Relaxed structures from a DFT study of Ta(CH3O)2 adsorbed on Si-terminated TaSi2(10-12)

They can include metastable forms and reference structures, such as a clean host or a free molecule. Learned potentials proposed many of the starting structures, and made any amorphous part.

A slab (C2H6O2Si60Ta28), relaxed in rev-vdW-DF2 with the first 45 atoms held:
98
Lattice="14.3049 0 0 -4.6427 10.6756 0 0 0 25" pbc="T T F"
Si 10.787 1.638 6
Si 6.519 2.264 6.038
Si -0.298 5.197 6
Si 9.74 5.822 6.038
Si 2.923 8.755 6
Si -1.344 9.381 6.038
Si 13.721 0.529 6.488
Si 2.636 4.087 6.488
Si 5.857 7.646 6.488
Ta 8.317 0.564 6.88
Si 4.068 1.101 6.86
Ta 11.538 4.123 6.88
Si 7.289 4.66 6.86
Ta 0.454 7.681 6.88
Si 10.509 8.218 6.86
Ta 0.257 3.004 7.31
Ta 3.478 6.563 7.31
Ta 6.698 10.121 7.31
Ta 1.67 0.107 7.74
Ta 4.891 3.665 7.74
Ta 8.112 7.224 7.74
Si 9.069 3.049 7.759
Si -2.015 6.607 7.759
Si 1.205 10.166 7.759
Si 12.182 1.921 8.132
Si 1.098 5.48 8.132
Si 4.319 9.038 8.132
Si 6.761 2.045 8.581
Si 2.493 2.671 8.62
Si 9.981 5.604 8.581
Si 5.714 6.229 8.62
Si -1.103 9.162 8.581
Si 8.935 9.788 8.62
Si 9.695 0.936 9.069
Si -1.389 4.494 9.069
Si 1.831 8.053 9.069
Si 0.042 1.508 9.442
Si 3.263 5.067 9.442
Si 6.483 8.625 9.442
Ta 4.291 0.971 9.461
Ta 7.512 4.53 9.461
Ta 10.733 8.088 9.461
Ta 10.536 3.411 9.891
Ta -0.548 6.97 9.891
Ta 2.672 10.528 9.891
Ta 11.948 0.532 10.331
Si 5.048 3.442 10.313
Ta 0.872 4.049 10.285
Si 8.261 6.996 10.315
Ta 4.079 7.634 10.312
Si -2.814 10.559 10.308
Si 8.182 2.325 10.704
Si 11.376 5.876 10.701
Si 0.317 9.441 10.707
Si 2.712 2.446 11.234
Si 12.781 3.069 11.15
Si 1.698 6.644 11.175
Si 4.912 10.206 11.178
Si 5.918 6.017 11.263
Si 9.132 9.575 11.259
Si 5.643 1.359 11.724
Si 8.878 4.914 11.719
Si -2.205 8.477 11.708
Ta 0.293 1.416 12.02
Ta 3.493 4.96 12.033
Si -0.734 5.438 11.976
Ta 6.728 8.531 12.036
Si 10.387 1.921 12.215
Si 2.52 9.048 12.211
Ta 3.321 0.229 12.383
Ta 6.556 3.788 12.387
Ta 9.766 7.349 12.404
Ta 7.905 0.918 12.845
Ta 0.037 8.006 12.839
Si 1.111 3.878 12.939
Ta 11.191 4.485 12.86
Si 4.339 7.416 12.944
Si 12.2 0.31 12.98
Si 4.116 2.677 13.233
Si 7.375 6.234 13.237
Si -3.716 9.802 13.229
Si 8.884 3.315 13.633
Si 1.752 6.239 13.605
Si 4.923 9.799 13.588
Si 0.986 10.418 13.629
Si 12.83 2.658 13.66
Si -2.331 6.879 13.709
Ta -0.58 5.23 14.584
O -0.879 3.113 15.28
H 1.038 2.262 15.411
C 0.14 2.412 16.034
H -0.262 1.438 16.344
O -0.304 5.726 16.387
H 0.383 3.023 16.913
H 1.043 7.091 17.153
C 0.07 6.633 17.398
H -0.688 7.428 17.484
H 0.148 6.104 18.36

A slab (C2H6O2Si60Ta28), relaxed in rev-vdW-DF2 with the first 45 atoms held:
98
Lattice="14.3049 0 0 -4.6427 10.6756 0 0 0 25" pbc="T T F"
Si 10.787 1.638 6
Si 6.519 2.264 6.038
Si -0.298 5.197 6
Si 9.74 5.822 6.038
Si 2.923 8.755 6
Si -1.344 9.381 6.038
Si 13.721 0.529 6.488
Si 2.636 4.087 6.488
Si 5.857 7.646 6.488
Ta 8.317 0.564 6.88
Si 4.068 1.101 6.86
Ta 11.538 4.123 6.88
Si 7.289 4.66 6.86
Ta 0.454 7.681 6.88
Si 10.509 8.218 6.86
Ta 0.257 3.004 7.31
Ta 3.478 6.563 7.31
Ta 6.698 10.121 7.31
Ta 1.67 0.107 7.74
Ta 4.891 3.665 7.74
Ta 8.112 7.224 7.74
Si 9.069 3.049 7.759
Si -2.015 6.607 7.759
Si 1.205 10.166 7.759
Si 12.182 1.921 8.132
Si 1.098 5.48 8.132
Si 4.319 9.038 8.132
Si 6.761 2.045 8.581
Si 2.493 2.671 8.62
Si 9.981 5.604 8.581
Si 5.714 6.229 8.62
Si -1.103 9.162 8.581
Si 8.935 9.788 8.62
Si 9.695 0.936 9.069
Si -1.389 4.494 9.069
Si 1.831 8.053 9.069
Si 0.042 1.508 9.442
Si 3.263 5.067 9.442
Si 6.483 8.625 9.442
Ta 4.291 0.971 9.461
Ta 7.512 4.53 9.461
Ta 10.733 8.088 9.461
Ta 10.536 3.411 9.891
Ta -0.548 6.97 9.891
Ta 2.672 10.528 9.891
Ta 11.956 0.49 10.285
Si 5.04 3.437 10.315
Ta 0.858 4.075 10.312
Si 8.27 7.001 10.308
Ta 4.085 7.649 10.33
Si -2.815 10.559 10.313
Si 8.155 2.317 10.701
Si 11.401 5.882 10.707
Si 0.318 9.442 10.704
Si 12.782 3.085 11.175
Si 1.691 6.648 11.178
Si 9.153 9.563 11.234
Si 4.917 10.186 11.15
Si 2.697 2.458 11.263
Si 5.911 6.017 11.259
Si 5.657 1.355 11.719
Si 8.879 4.919 11.708
Si -2.22 8.476 11.724
Ta 0.272 1.402 12.033
Si 10.35 1.88 11.976
Ta 3.507 4.972 12.036
Ta 6.735 8.533 12.02
Si -0.701 5.489 12.211
Si 2.524 9.038 12.215
Ta 3.335 0.229 12.387
Ta 6.545 3.791 12.405
Ta 9.762 7.346 12.383
Ta 11.121 4.447 12.839
Ta 0.042 8.035 12.845
Si 12.194 0.32 12.939
Ta 7.971 0.926 12.86
Si 1.118 3.857 12.944
Si 4.336 7.427 12.98
Si 4.154 2.676 13.237
Si 7.368 6.243 13.229
Si -3.748 9.794 13.233
Si 12.837 2.681 13.606
Si 1.702 6.24 13.588
Si -2.235 6.86 13.629
Si 1.021 10.432 13.633
Si 8.753 3.32 13.709
Si 4.967 9.775 13.66
Ta 10.505 1.672 14.584
O 5.563 10.229 15.279
H 7.482 9.382 15.411
C 6.582 9.528 16.034
H 6.182 8.551 16.34
O 10.784 2.16 16.389
H 6.822 10.137 16.914
H 12.173 3.462 17.187
C 11.171 3.058 17.403
H 10.452 3.891 17.457
H 11.189 2.536 18.372

A slab (C2H6O2Si60Ta28), relaxed in rev-vdW-DF2 with the first 45 atoms held:
98
Lattice="14.3049 0 0 -4.6427 10.6756 0 0 0 25" pbc="T T F"
Si 10.787 1.638 6
Si 6.519 2.264 6.038
Si -0.298 5.197 6
Si 9.74 5.822 6.038
Si 2.923 8.755 6
Si -1.344 9.381 6.038
Si 13.721 0.529 6.488
Si 2.636 4.087 6.488
Si 5.857 7.646 6.488
Ta 8.317 0.564 6.88
Si 4.068 1.101 6.86
Ta 11.538 4.123 6.88
Si 7.289 4.66 6.86
Ta 0.454 7.681 6.88
Si 10.509 8.218 6.86
Ta 0.257 3.004 7.31
Ta 3.478 6.563 7.31
Ta 6.698 10.121 7.31
Ta 1.67 0.107 7.74
Ta 4.891 3.665 7.74
Ta 8.112 7.224 7.74
Si 9.069 3.049 7.759
Si -2.015 6.607 7.759
Si 1.205 10.166 7.759
Si 12.182 1.921 8.132
Si 1.098 5.48 8.132
Si 4.319 9.038 8.132
Si 6.761 2.045 8.581
Si 2.493 2.671 8.62
Si 9.981 5.604 8.581
Si 5.714 6.229 8.62
Si -1.103 9.162 8.581
Si 8.935 9.788 8.62
Si 9.695 0.936 9.069
Si -1.389 4.494 9.069
Si 1.831 8.053 9.069
Si 0.042 1.508 9.442
Si 3.263 5.067 9.442
Si 6.483 8.625 9.442
Ta 4.291 0.971 9.461
Ta 7.512 4.53 9.461
Ta 10.733 8.088 9.461
Ta 10.536 3.411 9.891
Ta -0.548 6.97 9.891
Ta 2.672 10.528 9.891
Ta 11.946 0.504 10.322
Si 5.043 3.44 10.31
Ta 0.862 4.066 10.296
Si 8.256 6.995 10.297
Ta 4.069 7.625 10.29
Si -2.79 10.597 10.359
Si 8.177 2.32 10.682
Si 11.408 5.869 10.688
Si 0.32 9.431 10.701
Si 9.21 9.574 11.094
Si 12.779 3.057 11.174
Si 1.681 6.647 11.178
Si 4.918 10.156 11.152
Si 2.672 2.457 11.275
Si 5.916 6.032 11.271
Si -2.204 8.524 11.633
Si 5.682 1.333 11.686
Si 8.87 4.908 11.701
Ta 0.235 1.371 12.018
Ta 3.499 4.989 12.03
Si 10.326 1.95 12.144
Ta 6.791 8.523 12.061
Si -0.679 5.48 12.189
Si 2.529 9.014 12.199
Ta 6.565 3.791 12.36
Ta 9.756 7.309 12.364
Ta 3.399 0.273 12.468
Ta 7.925 0.899 12.822
Ta 11.123 4.421 12.803
Si 1.097 3.803 12.942
Si 4.39 7.426 12.934
Ta 0.005 8.053 12.877
Si 12.073 0.36 12.999
Si 4.264 2.749 13.151
Si 7.393 6.18 13.257
Si 9.253 9.583 13.488
Si 12.752 2.645 13.604
Si 8.866 3.308 13.627
Si 1.659 6.21 13.581
Si 5.027 9.87 13.578
Si 1.101 10.42 13.645
Si -2.281 6.638 13.669
Ta -2.675 9.094 14.238
O 2.528 0.348 14.421
H 1.917 2.141 15.242
C 2.5 1.248 15.528
H 3.534 1.543 15.771
O -2.523 8.803 16.099
H 2.031 0.749 16.388
H -2.175 6.921 16.871
C -2.333 7.959 17.21
H -1.453 8.293 17.782
H -3.222 7.997 17.858

A slab (C2H6O2Si60Ta28), relaxed in rev-vdW-DF2 with the first 45 atoms held:
98
Lattice="14.3049 0 0 -4.6427 10.6756 0 0 0 25" pbc="T T F"
Si 10.787 1.638 6
Si 6.519 2.264 6.038
Si -0.298 5.197 6
Si 9.74 5.822 6.038
Si 2.923 8.755 6
Si -1.344 9.381 6.038
Si 13.721 0.529 6.488
Si 2.636 4.087 6.488
Si 5.857 7.646 6.488
Ta 8.317 0.564 6.88
Si 4.068 1.101 6.86
Ta 11.538 4.123 6.88
Si 7.289 4.66 6.86
Ta 0.454 7.681 6.88
Si 10.509 8.218 6.86
Ta 0.257 3.004 7.31
Ta 3.478 6.563 7.31
Ta 6.698 10.121 7.31
Ta 1.67 0.107 7.74
Ta 4.891 3.665 7.74
Ta 8.112 7.224 7.74
Si 9.069 3.049 7.759
Si -2.015 6.607 7.759
Si 1.205 10.166 7.759
Si 12.182 1.921 8.132
Si 1.098 5.48 8.132
Si 4.319 9.038 8.132
Si 6.761 2.045 8.581
Si 2.493 2.671 8.62
Si 9.981 5.604 8.581
Si 5.714 6.229 8.62
Si -1.103 9.162 8.581
Si 8.935 9.788 8.62
Si 9.695 0.936 9.069
Si -1.389 4.494 9.069
Si 1.831 8.053 9.069
Si 0.042 1.508 9.442
Si 3.263 5.067 9.442
Si 6.483 8.625 9.442
Ta 4.291 0.971 9.461
Ta 7.512 4.53 9.461
Ta 10.733 8.088 9.461
Ta 10.536 3.411 9.891
Ta -0.548 6.97 9.891
Ta 2.672 10.528 9.891
Ta 11.955 0.493 10.296
Si 5.046 3.441 10.315
Ta 0.865 4.075 10.315
Si 8.273 6.997 10.311
Ta 4.083 7.642 10.315
Si -2.816 10.556 10.307
Si 8.17 2.314 10.702
Si 11.387 5.887 10.713
Si 0.318 9.438 10.703
Si 12.787 3.06 11.132
Si 1.695 6.645 11.173
Si 9.149 9.563 11.242
Si 4.906 10.189 11.168
Si 2.698 2.455 11.262
Si 5.912 6.011 11.263
Si 5.645 1.356 11.712
Si 8.882 4.919 11.722
Si -2.224 8.463 11.723
Ta 0.279 1.401 12.021
Si 10.361 1.884 11.985
Ta 3.498 4.962 12.039
Ta 6.736 8.534 12.027
Si -0.701 5.493 12.202
Si 2.531 9.049 12.237
Ta 3.323 0.226 12.382
Ta 6.553 3.79 12.403
Ta 9.751 7.349 12.396
Ta 11.147 4.4 12.821
Ta 0.033 8.029 12.844
Si 12.206 0.379 12.949
Ta 7.919 0.921 12.863
Si 4.353 7.437 12.945
Si 1.108 3.905 12.953
Si 4.16 2.663 13.243
Si 7.37 6.23 13.231
Si -3.726 9.794 13.222
Si 1.742 6.298 13.591
Si -2.239 6.844 13.628
Si 5.09 9.926 13.579
Si 0.993 10.436 13.628
Si -1.223 2.937 13.659
Si 8.788 3.285 13.71
Ta 10.664 1.783 14.574
O 12.739 2.427 15.315
H 13.653 0.552 15.589
C 13.539 1.518 16.109
O 10.337 1.17 16.332
H 0.224 1.968 16.267
H 4.488 10.269 16.893
H 13.026 1.373 17.067
C 9.677 0.442 17.339
H 8.961 1.095 17.861
H 10.412 0.059 18.064

A slab (C2H6O2Si60Ta28), relaxed in rev-vdW-DF2 with the first 45 atoms held:
98
Lattice="14.3049 0 0 -4.6427 10.6756 0 0 0 25" pbc="T T F"
Si 10.787 1.638 6
Si 6.519 2.264 6.038
Si -0.298 5.197 6
Si 9.74 5.822 6.038
Si 2.923 8.755 6
Si -1.344 9.381 6.038
Si 13.721 0.529 6.488
Si 2.636 4.087 6.488
Si 5.857 7.646 6.488
Ta 8.317 0.564 6.88
Si 4.068 1.101 6.86
Ta 11.538 4.123 6.88
Si 7.289 4.66 6.86
Ta 0.454 7.681 6.88
Si 10.509 8.218 6.86
Ta 0.257 3.004 7.31
Ta 3.478 6.563 7.31
Ta 6.698 10.121 7.31
Ta 1.67 0.107 7.74
Ta 4.891 3.665 7.74
Ta 8.112 7.224 7.74
Si 9.069 3.049 7.759
Si -2.015 6.607 7.759
Si 1.205 10.166 7.759
Si 12.182 1.921 8.132
Si 1.098 5.48 8.132
Si 4.319 9.038 8.132
Si 6.761 2.045 8.581
Si 2.493 2.671 8.62
Si 9.981 5.604 8.581
Si 5.714 6.229 8.62
Si -1.103 9.162 8.581
Si 8.935 9.788 8.62
Si 9.695 0.936 9.069
Si -1.389 4.494 9.069
Si 1.831 8.053 9.069
Si 0.042 1.508 9.442
Si 3.263 5.067 9.442
Si 6.483 8.625 9.442
Ta 4.291 0.971 9.461
Ta 7.512 4.53 9.461
Ta 10.733 8.088 9.461
Ta 10.536 3.411 9.891
Ta -0.548 6.97 9.891
Ta 2.672 10.528 9.891
Ta 11.947 0.524 10.311
Si 5.056 3.447 10.3
Ta 0.865 4.091 10.318
Si 8.265 6.998 10.305
Ta 4.086 7.621 10.317
Si -2.825 10.557 10.306
Si 8.192 2.322 10.713
Si 11.403 5.883 10.699
Si 0.295 9.43 10.719
Si 12.784 3.095 11.177
Si 5.937 6.009 11.239
Si 1.678 6.633 11.186
Si 4.917 10.182 11.158
Si 2.7 2.463 11.254
Si 9.136 9.576 11.252
Si 5.682 1.371 11.656
Si 8.867 4.913 11.715
Si -2.189 8.473 11.708
Ta 0.284 1.409 12.035
Ta 3.537 4.975 11.997
Ta 6.71 8.513 12.031
Si 2.472 9.021 12.007
Si 10.405 1.937 12.212
Si -0.667 5.485 12.264
Ta 3.317 0.245 12.391
Ta 6.547 3.788 12.387
Ta 9.77 7.347 12.37
Ta 11.123 4.479 12.848
Si 12.225 0.302 12.942
Ta 7.916 0.89 12.858
Si 1.136 3.869 12.954
Si 4.291 7.489 13.011
Ta 0.068 8.093 12.985
Si 4.189 2.675 13.211
Si 7.363 6.231 13.23
Si -3.708 9.776 13.235
Si 12.779 2.691 13.591
Si 8.857 3.312 13.628
Si 2 6.267 13.603
Si -2.268 6.866 13.602
Si 5.111 9.947 13.579
Si 0.895 10.668 13.661
Ta 2.458 8.807 14.596
O 0.508 8.28 15.133
H 0.528 6.322 15.886
C 0.19 7.339 16.163
H -0.903 7.334 16.294
O 3.215 9.035 16.31
H 4.91 10.049 16.891
H 0.687 7.643 17.096
C 4.089 9.454 17.328
H 4.512 8.576 17.84
H 3.545 10.073 18.058
